Relaxed surfaces of Sb5Cr3O16 (C2/c)

Miller indices refer to the conventional cell with roughly a = 42.3 Å, b = 4.7 Å, c = 5.5 Å, beta = 89.2°. A slab's termination, or an adsorbate's site, needn't be the most stable one. Unless it was free, the lattice is the bulk crystal's, which may come from another functional.

A (100) slab with H2O added as an adsorbate (12 Cr, 2 H, 65 O and 20 Sb atoms), relaxed in r2SCAN+U with the first 30 atoms held:
99
Lattice="4.6647 5.5435 0 -4.6647 5.5435 0 0 0 35.4404" pbc="T T F"
Sb -1.264 3.993 6.383
Sb -1.263 9.537 6.384
O -2.667 5.042 7.137
O 1.998 5.041 7.136
O -1.955 7.862 7.085
O 2.709 7.862 7.085
O 0.146 1 8.121
O -0.223 3.82 8.106
O 0.145 6.543 8.121
O -0.222 9.363 8.107
Sb -1.169 2.196 8.892
Sb -3.533 5.086 8.891
Sb 1.132 5.086 8.891
Sb -1.169 7.739 8.892
O -2.6 3.429 9.611
O 2.065 3.429 9.611
O -2.125 6.202 9.681
O 2.539 6.202 9.681
O -0.291 2.138 10.638
O 0.251 4.888 10.629
O -0.291 7.681 10.639
O 0.251 10.432 10.629
Cr 1.166 3.295 11.396
Cr -1.176 6.064 11.428
Cr 3.489 6.064 11.428
Cr 1.166 8.838 11.397
O -2.062 4.458 12.203
O 2.603 4.458 12.203
O -2.613 7.23 12.205
O 2.052 7.23 12.205
O -0.259 0.405 13.176
O 0.254 3.18 13.168
O -0.259 5.949 13.175
O 0.254 8.722 13.168
Sb 1.162 1.583 13.942
Sb -1.169 4.349 13.941
Sb 3.496 4.349 13.943
Sb 1.162 7.126 13.943
O -2.081 2.755 14.712
O -2.588 5.529 14.71
O 2.074 5.527 14.712
O -2.081 8.298 14.715
O 0.272 1.473 15.68
O -0.276 4.242 15.68
O 0.271 7.015 15.682
O -0.276 9.787 15.681
Cr -1.168 2.638 16.47
Cr -3.499 5.411 16.47
Cr 1.162 5.408 16.473
Cr -1.169 8.181 16.475
O -2.607 3.805 17.26
O 2.055 3.802 17.267
O -2.059 6.575 17.266
O 2.602 6.576 17.26
O -0.257 2.519 18.229
O -4.413 5.292 18.228
O 0.252 5.29 18.236
O -0.256 8.065 18.235
Sb 1.163 3.69 19.007
Sb -1.168 6.468 19.008
Sb 3.496 6.469 18.995
Sb 1.168 9.242 18.997
O -2.08 4.87 19.775
O 2.587 4.871 19.767
O -2.596 7.635 19.776
O 2.077 7.644 19.768
O -0.277 0.812 20.735
O 0.271 3.582 20.743
O -0.273 6.364 20.746
O 0.278 9.14 20.738
Cr -1.164 4.753 21.538
Cr 3.503 4.762 21.511
Cr 1.173 7.538 21.529
Cr 1.152 1.965 21.55
O -2.037 3.126 22.316
O 2.609 3.136 22.286
O -2.599 5.919 22.34
O 2.08 5.945 22.306
O 0.268 1.836 23.331
O -0.232 4.636 23.277
O 0.276 7.429 23.316
O -0.254 10.179 23.288
Sb 1.179 5.786 24.027
Sb -1.185 8.604 24.017
Sb -1.179 3.031 24.086
Sb -3.478 5.719 24.092
O -2.522 4.219 24.832
O 2.115 4.253 24.789
O -2.077 6.979 24.838
O 2.614 6.937 24.91
H 0.716 3.492 25.569
O -0.189 3.176 25.746
O -4.279 5.918 25.843
O 0.369 5.879 25.814
O -0.435 8.581 25.841
Sb -1.057 6.888 26.592
Sb 3.299 5.91 26.675
H -0.748 2.63 27.28
O -1.172 1.924 27.811

A (100) slab with H2O added as an adsorbate (12 Cr, 2 H, 65 O and 20 Sb atoms), relaxed in r2SCAN+U with the first 30 atoms held:
99
Lattice="4.6647 5.5435 0 -4.6647 5.5435 0 0 0 35.4404" pbc="T T F"
Sb -1.264 3.993 6.383
Sb -1.263 9.537 6.384
O -2.667 5.042 7.137
O 1.998 5.041 7.136
O -1.955 7.862 7.085
O 2.709 7.862 7.085
O 0.146 1 8.121
O -0.223 3.82 8.106
O 0.145 6.543 8.121
O -0.222 9.363 8.107
Sb -1.169 2.196 8.892
Sb -3.533 5.086 8.891
Sb 1.132 5.086 8.891
Sb -1.169 7.739 8.892
O -2.6 3.429 9.611
O 2.065 3.429 9.611
O -2.125 6.202 9.681
O 2.539 6.202 9.681
O -0.291 2.138 10.638
O 0.251 4.888 10.629
O -0.291 7.681 10.639
O 0.251 10.432 10.629
Cr 1.166 3.295 11.396
Cr -1.176 6.064 11.428
Cr 3.489 6.064 11.428
Cr 1.166 8.838 11.397
O -2.062 4.458 12.203
O 2.603 4.458 12.203
O -2.613 7.23 12.205
O 2.052 7.23 12.205
O -0.264 0.409 13.178
O 0.258 3.183 13.17
O -0.263 5.953 13.178
O 0.258 8.726 13.17
Sb 1.162 1.584 13.942
Sb -1.169 4.35 13.942
Sb 3.496 4.35 13.942
Sb 1.162 7.127 13.943
O -2.075 2.751 14.71
O -2.594 5.525 14.708
O 2.07 5.524 14.709
O -2.076 8.295 14.711
O 0.276 1.476 15.683
O -0.28 4.246 15.682
O 0.276 7.02 15.684
O -0.28 9.791 15.682
Cr -1.168 2.638 16.47
Cr -3.499 5.41 16.47
Cr 1.163 5.409 16.472
Cr -1.168 8.182 16.473
O -2.611 3.8 17.258
O 2.05 3.799 17.261
O -2.053 6.572 17.26
O 2.607 6.572 17.259
O -0.264 2.525 18.233
O -4.406 5.296 18.232
O 0.259 5.296 18.236
O -0.261 8.071 18.235
Sb 1.163 3.691 19.003
Sb -1.166 6.471 19.002
Sb 3.496 6.468 18.997
Sb 1.169 9.238 18.999
O -2.07 4.867 19.766
O 2.593 4.864 19.763
O -2.602 7.629 19.766
O 2.07 7.635 19.771
O -0.279 0.814 20.737
O 0.278 3.591 20.743
O -0.276 6.369 20.745
O 0.284 9.137 20.74
Cr 1.157 1.968 21.542
Cr -1.163 4.764 21.523
Cr 3.506 4.752 21.509
Cr 1.171 7.529 21.543
O -2.039 3.139 22.303
O -2.608 5.919 22.323
O 2.088 5.939 22.316
O -2.032 8.657 22.272
O 0.26 1.842 23.323
O -0.225 4.653 23.273
O 0.288 7.405 23.345
O -0.237 10.156 23.275
Sb -1.179 8.593 24.023
Sb -1.166 3.085 24.053
Sb -3.497 5.729 24.07
Sb 1.219 5.747 24.055
O 2.131 4.215 24.758
O -2.515 4.26 24.826
O -2.09 6.962 24.821
O 2.581 6.994 24.894
O -0.313 3.026 25.799
O -4.346 5.813 25.838
O 0.366 5.792 25.825
O -0.439 8.499 25.875
Sb -1.091 6.779 26.563
Sb -1.009 1.401 26.659
H 3.293 4.115 26.858
H 1.839 4.559 26.861
O 2.649 4.627 27.395

A (100) slab (12 Cr, 64 O and 20 Sb atoms), relaxed in r2SCAN+U with the first 30 atoms held:
96
Lattice="4.6647 5.5435 0 -4.6647 5.5435 0 0 0 35.4404" pbc="T T F"
Sb -1.264 3.993 6.383
Sb -1.263 9.537 6.384
O -2.667 5.042 7.137
O 1.998 5.041 7.136
O -1.955 7.862 7.085
O 2.709 7.862 7.085
O 0.146 1 8.121
O -0.223 3.82 8.106
O 0.145 6.543 8.121
O -0.222 9.363 8.107
Sb -1.169 2.196 8.892
Sb -3.533 5.086 8.891
Sb 1.132 5.086 8.891
Sb -1.169 7.739 8.892
O -2.6 3.429 9.611
O 2.065 3.429 9.611
O -2.125 6.202 9.681
O 2.539 6.202 9.681
O -0.291 2.138 10.638
O 0.251 4.888 10.629
O -0.291 7.681 10.639
O 0.251 10.432 10.629
Cr 1.166 3.295 11.396
Cr -1.176 6.064 11.428
Cr 3.489 6.064 11.428
Cr 1.166 8.838 11.397
O -2.062 4.458 12.203
O 2.603 4.458 12.203
O -2.613 7.23 12.205
O 2.052 7.23 12.205
O -0.263 0.409 13.178
O 0.258 3.183 13.17
O -0.263 5.953 13.178
O 0.258 8.726 13.17
Sb 1.162 1.583 13.942
Sb -1.169 4.35 13.942
Sb 3.496 4.35 13.942
Sb 1.162 7.127 13.942
O -2.076 2.752 14.711
O -2.594 5.525 14.709
O 2.071 5.525 14.709
O -2.076 8.295 14.711
O 0.275 1.476 15.683
O -0.279 4.246 15.682
O 0.275 7.019 15.683
O -0.28 9.79 15.682
Cr -1.168 2.638 16.471
Cr -3.501 5.41 16.471
Cr 1.164 5.41 16.471
Cr -1.168 8.182 16.471
O -2.612 3.8 17.26
O 2.053 3.8 17.26
O -2.057 6.574 17.261
O 2.608 6.573 17.261
O -0.26 2.525 18.232
O -4.408 5.295 18.234
O 0.257 5.295 18.234
O -0.261 8.068 18.232
Sb 1.166 3.693 19
Sb -1.167 6.47 19.001
Sb 3.497 6.47 19.001
Sb 1.166 9.236 19
O -2.074 4.868 19.765
O 2.591 4.868 19.766
O -2.594 7.637 19.773
O 2.071 7.637 19.773
O -0.274 0.817 20.74
O 0.276 3.589 20.738
O -0.274 6.361 20.739
O 0.276 9.133 20.738
Cr 1.162 1.982 21.546
Cr -1.161 4.755 21.514
Cr 3.504 4.756 21.514
Cr 1.162 7.525 21.546
O -2.047 3.14 22.304
O 2.617 3.14 22.305
O -2.587 5.934 22.316
O 2.078 5.934 22.316
O 0.262 1.847 23.332
O -0.209 4.615 23.262
O 0.263 7.391 23.332
O -0.21 10.16 23.262
Sb -1.169 3.08 24.05
Sb -3.468 5.733 24.053
Sb 1.197 5.732 24.054
Sb -1.168 8.623 24.051
O -2.482 4.276 24.824
O 2.186 4.277 24.826
O -2.111 6.998 24.841
O 2.551 6.999 24.842
O -4.335 5.777 25.807
O 0.328 5.776 25.806
O -0.378 2.96 25.857
O -0.377 8.503 25.857
Sb -1.068 1.288 26.562
Sb -1.068 6.831 26.563
